Relaxed point defects in Sc2Al4O9 (P-3c1)

Each is one defect in a periodic cell, named by the atoms that it adds and removes. Nearby atoms may have rearranged, and its site needn't be the most stable one. Unless it was free, the lattice is the bulk crystal's, which may come from another functional.

One interstitial K atom (Al32KO72Sc16, charge +1), loosely relaxed in r2SCAN:
121
Lattice="9.9069 0 0 4.9535 8.5797 0 0 0 13.4479" pbc="T T T"
Al 9.823 2.828 0.224
Al 12.464 7.072 0.194
Al 7.455 7.209 0.22
O 5.627 1.102 0.373
O 3.248 2.846 0.745
O 5.77 4.36 0.81
O 8.022 0.082 1.119
O 0.998 1.57 1.127
O 10.439 4.345 1.144
O 3.603 5.777 1.133
O 8.497 5.927 1.137
O 10.836 6.802 1.114
O 5.837 6.883 1.124
O 3.076 0.23 1.158
O 8.046 2.523 1.156
Sc 9.912 8.38 1.817
Sc 12.328 4.284 1.871
Sc 7.503 4.366 1.903
Sc 4.963 8.528 1.865
K 5.16 2.536 2.091
Al 9.93 5.671 2.574
Al 4.923 5.769 2.579
Al 2.372 1.314 2.654
Al 7.65 1.403 2.702
O 6.54 0.061 3.324
O 9.251 1.38 3.411
O 1.698 2.888 3.375
O 4.138 4.285 3.432
O 9.077 4.271 3.406
O 6.61 5.636 3.375
O 11.595 5.694 3.383
O 9.109 7.147 3.386
O 14.022 7.208 3.38
O 6.533 8.469 3.402
O 3.961 1.357 3.608
O 6.823 2.823 3.586
Al 12.369 7.173 4.238
Al 9.96 2.86 4.285
Al 7.436 7.091 4.26
Al 4.901 2.876 4.572
Sc 12.376 4.334 4.839
Sc 7.472 4.273 4.886
Sc 4.978 8.549 4.88
Sc 9.876 8.558 4.852
O 6.003 6.99 5.646
O 10.951 7.02 5.63
O 12.984 8.485 5.61
O 5.734 1.646 5.732
O 10.764 1.652 5.656
O 8.493 2.727 5.692
O 5.605 4.163 5.729
O 10.548 4.169 5.661
O 8.288 5.957 5.653
O 13.235 5.964 5.656
O 8.048 8.449 5.689
O 3.48 2.814 5.772
Al 7.428 1.425 6.54
Al 4.966 5.722 6.548
Al 9.925 5.722 6.54
Al 2.481 1.425 6.558
Al 9.918 2.842 6.979
Al 7.445 7.148 6.974
Al 12.394 7.163 6.951
Al 4.956 2.861 7.108
O 1.862 0.106 7.83
O 6.81 0.113 7.803
O 8.887 1.531 7.822
O 1.64 2.606 7.831
O 6.633 2.639 7.843
O 9.324 4.398 7.824
O 6.418 5.847 7.819
O 11.362 5.874 7.813
O 4.144 6.939 7.798
O 9.082 6.896 7.83
O 3.934 1.522 7.853
O 4.329 4.432 7.851
Sc 7.474 4.318 8.634
Sc 12.35 4.305 8.608
Sc 0.019 0 8.653
Sc 9.917 8.539 8.68
Al 7.463 1.429 9.231
Al 4.952 5.737 9.24
Al 2.48 1.413 9.251
Al 9.914 5.726 9.277
O 5.779 1.38 10.027
O 3.276 2.932 9.964
O 5.845 4.3 10.003
O 0.817 1.398 10.104
O 8.262 2.891 10.091
O 10.765 4.299 10.111
O 8.26 5.694 10.117
O 13.186 5.704 10.075
O 5.776 7.179 10.099
O 10.705 7.17 10.125
O 8.303 8.577 10.114
O 13.267 8.574 10.064
Al 4.951 2.866 10.68
Al 9.905 2.862 10.935
Al 12.383 7.141 10.891
Al 7.462 7.165 10.943
Sc 2.499 4.232 11.533
Sc 7.392 4.295 11.539
Sc 14.854 8.574 11.545
Sc 5.017 0.103 11.672
O 3.933 1.785 12.075
O 6.402 2.659 12.176
O 4.423 4.279 12.161
O 11.237 2.753 12.337
O 6.689 6.025 12.342
O 11.895 8.324 12.259
O 9.037 1.632 12.422
O 9.192 4.178 12.441
O 11.602 5.847 12.421
O 13.922 7.007 12.422
O 8.955 7.109 12.448
O 6.794 8.498 12.418
Al 7.373 1.318 13.173
Al 2.41 1.497 13.199
Al 4.883 2.87 13.198
Al 5.051 5.716 13.202
Al 9.924 5.698 13.244

One interstitial K atom (Al32KO72Sc16, charge -1, atomic moments summing to 1.5 μB), relaxed in r2SCAN:
121
Lattice="9.9069 0 0 4.9535 8.5797 0 0 0 13.4479" pbc="T T T"
O 5.594 1.196 0.239
Al 9.781 2.844 0.196
Al 12.466 7.029 0.235
O 3.206 3.154 0.267
Al 7.494 7.286 0.253
O 5.861 4.345 0.687
O 7.967 0.06 1.137
O 3.128 0.363 1.141
O 0.991 1.632 1.107
O 8.053 2.533 1.118
O 10.384 4.346 1.132
O 8.468 5.943 1.132
O 10.831 6.813 1.125
O 5.84 6.959 1.122
O 3.652 5.753 1.154
Sc 9.881 0.034 1.863
Sc 2.389 4.135 1.879
Sc 7.496 4.345 1.873
Sc 10.071 8.542 1.87
K 4.86 2.657 1.956
Al 9.93 5.723 2.544
Al 4.876 5.809 2.615
Al 2.407 1.374 2.707
Al 7.466 1.367 2.689
O 9.123 1.395 3.412
O 9.032 4.292 3.405
O 6.584 5.668 3.358
O 11.571 5.667 3.416
O 9.093 7.162 3.402
O 14.014 7.226 3.408
O 6.521 8.52 3.395
O 6.644 2.863 3.511
O 11.504 2.855 3.501
O 4.122 4.32 3.487
O 11.548 8.526 3.509
O 4.051 1.352 3.641
Al 7.427 7.122 4.234
Al 9.868 2.868 4.298
Al 12.373 7.105 4.296
Al 4.942 2.849 4.53
Sc 7.431 4.296 4.845
Sc 12.341 4.291 4.833
Sc 9.893 8.517 4.867
Sc 4.948 8.564 4.869
O 5.971 6.996 5.636
O 5.751 1.633 5.742
O 10.717 1.64 5.695
O 8.448 2.741 5.679
O 5.604 4.156 5.734
O 10.509 4.17 5.692
O 8.261 5.948 5.663
O 13.21 5.946 5.678
O 10.947 6.995 5.698
O 8.021 8.447 5.679
O 13.02 8.462 5.699
O 3.49 2.79 5.759
Al 2.474 1.424 6.549
Al 4.948 5.712 6.543
Al 7.424 1.421 6.553
Al 9.908 5.714 6.564
Al 9.919 2.848 6.983
Al 7.427 7.152 6.955
Al 12.386 7.155 6.986
Al 4.948 2.852 7.077
O 1.852 0.108 7.825
O 6.814 0.113 7.832
O 3.934 1.507 7.844
O 8.884 1.545 7.829
O 1.65 2.619 7.825
O 6.629 2.641 7.835
O 4.313 4.423 7.835
O 9.334 4.397 7.845
O 6.406 5.855 7.804
O 4.136 6.921 7.824
O 9.059 6.896 7.827
O 11.345 5.881 7.86
Sc 0.012 0 8.647
Sc 7.477 4.324 8.604
Sc 12.347 4.32 8.654
Sc 9.915 8.525 8.685
Al 2.477 1.418 9.232
Al 7.473 1.429 9.234
Al 4.952 5.748 9.234
Al 9.926 5.725 9.306
O 3.276 2.942 9.932
O 5.872 4.299 9.922
O 5.791 1.373 9.987
O 3.346 0.004 10.093
O 0.806 1.397 10.072
O 8.271 2.907 10.066
O 10.78 4.311 10.13
O 3.294 5.701 10.088
O 8.259 5.709 10.112
O 5.783 7.19 10.095
O 10.71 7.173 10.141
O 13.274 8.569 10.078
Al 4.972 2.87 10.596
Al 9.904 2.887 10.906
Al 12.388 7.11 10.931
Al 7.479 7.192 10.958
Sc 7.362 4.343 11.545
Sc 0.007 0.006 11.563
Sc 5.037 0.136 11.7
Sc 2.585 4.161 11.678
O 3.966 1.827 11.944
O 4.588 4.355 12.011
O 6.472 2.648 12.064
O 11.165 2.717 12.267
O 6.715 6.101 12.337
O 11.898 8.301 12.274
O 9.013 1.604 12.421
O 9.169 4.201 12.418
O 11.62 5.822 12.432
O 13.931 7.016 12.434
O 8.973 7.135 12.444
O 6.827 8.549 12.409
Al 4.964 2.923 13.056
Al 7.361 1.32 13.172
Al 2.421 1.562 13.178
Al 5.093 5.753 13.209
Al 9.92 5.714 13.264

One interstitial K atom (Al32KO72Sc16, atomic moments summing to 0.8 μB), relaxed in r2SCAN:
121
Lattice="9.9069 0 0 4.9535 8.5797 0 0 0 13.4479" pbc="T T T"
O 5.566 1.177 0.226
Al 9.789 2.836 0.206
Al 12.452 7.074 0.192
Al 7.486 7.268 0.254
O 3.2 2.977 0.612
O 5.814 4.38 0.734
O 7.956 0.078 1.123
O 0.965 1.572 1.097
O 8.039 2.547 1.113
O 10.416 4.345 1.127
O 3.624 5.795 1.142
O 8.481 5.931 1.133
O 10.845 6.795 1.125
O 5.84 6.935 1.129
O 3.109 0.315 1.168
Sc 12.293 4.324 1.851
Sc 7.5 4.357 1.878
Sc 10.086 8.526 1.859
Sc 14.812 8.573 1.857
K 5.043 2.623 2.012
Al 9.904 5.734 2.556
Al 4.92 5.801 2.597
Al 2.407 1.276 2.67
Al 7.501 1.35 2.708
O 1.701 2.857 3.346
O 9.163 1.385 3.393
O 4.127 4.316 3.437
O 9.06 4.278 3.388
O 6.607 5.645 3.37
O 11.574 5.666 3.403
O 9.094 7.162 3.403
O 14.022 7.207 3.406
O 6.514 8.476 3.398
O 11.556 8.52 3.506
O 4.02 1.358 3.601
O 6.708 2.833 3.576
Al 9.935 2.855 4.243
Al 7.431 7.102 4.253
Al 12.384 7.107 4.305
Al 4.957 2.85 4.545
Sc 2.475 4.283 4.825
Sc 7.469 4.273 4.867
Sc 9.892 8.518 4.858
Sc 4.959 8.557 4.873
O 10.763 1.661 5.628
O 10.539 4.167 5.646
O 5.98 6.993 5.643
O 5.748 1.624 5.748
O 8.479 2.718 5.671
O 5.614 4.156 5.728
O 13.215 5.931 5.672
O 8.272 5.952 5.659
O 10.951 6.999 5.687
O 8.031 8.446 5.679
O 13.026 8.453 5.695
O 3.503 2.79 5.751
Al 2.484 1.421 6.541
Al 7.433 1.416 6.549
Al 4.96 5.711 6.545
Al 9.915 5.714 6.548
Al 9.917 2.846 6.952
Al 7.433 7.153 6.964
Al 12.386 7.16 6.988
Al 4.958 2.85 7.087
O 1.849 0.114 7.82
O 6.812 0.117 7.835
O 3.929 1.515 7.845
O 8.892 1.543 7.817
O 1.643 2.617 7.802
O 6.635 2.643 7.842
O 4.324 4.422 7.835
O 9.322 4.395 7.811
O 6.41 5.855 7.813
O 11.344 5.878 7.847
O 4.136 6.921 7.82
O 9.066 6.897 7.83
Sc 0.009 0.005 8.644
Sc 7.474 4.328 8.618
Sc 12.35 4.312 8.604
Sc 9.909 8.536 8.687
Al 2.474 1.423 9.232
Al 7.459 1.437 9.232
Al 4.946 5.756 9.236
Al 9.92 5.736 9.287
O 3.275 2.952 9.927
O 5.773 1.386 10.01
O 5.847 4.321 9.972
O 3.34 0.016 10.105
O 8.316 0.004 10.07
O 10.714 1.411 10.081
O 8.257 2.911 10.073
O 10.767 4.307 10.107
O 8.257 5.712 10.111
O 13.18 5.711 10.075
O 5.774 7.2 10.098
O 10.698 7.181 10.133
Al 4.958 2.885 10.636
Al 9.892 2.882 10.92
Al 12.374 7.144 10.899
Al 7.465 7.192 10.956
Sc 7.381 4.34 11.545
Sc 9.909 0.018 11.557
Sc 2.514 4.208 11.563
Sc 5.002 0.158 11.708
O 3.893 1.86 12.004
O 6.402 2.695 12.094
O 4.45 4.351 12.111
O 11.192 2.748 12.304
O 6.7 6.08 12.335
O 11.883 8.326 12.255
O 9.004 1.637 12.402
O 9.184 4.205 12.421
O 11.61 5.84 12.423
O 13.926 7.041 12.431
O 6.814 8.533 12.416
O 8.964 7.136 12.45
Al 4.888 2.92 13.119
Al 7.343 1.345 13.163
Al 2.396 1.538 13.2
Al 5.072 5.762 13.201
Al 9.92 5.721 13.252
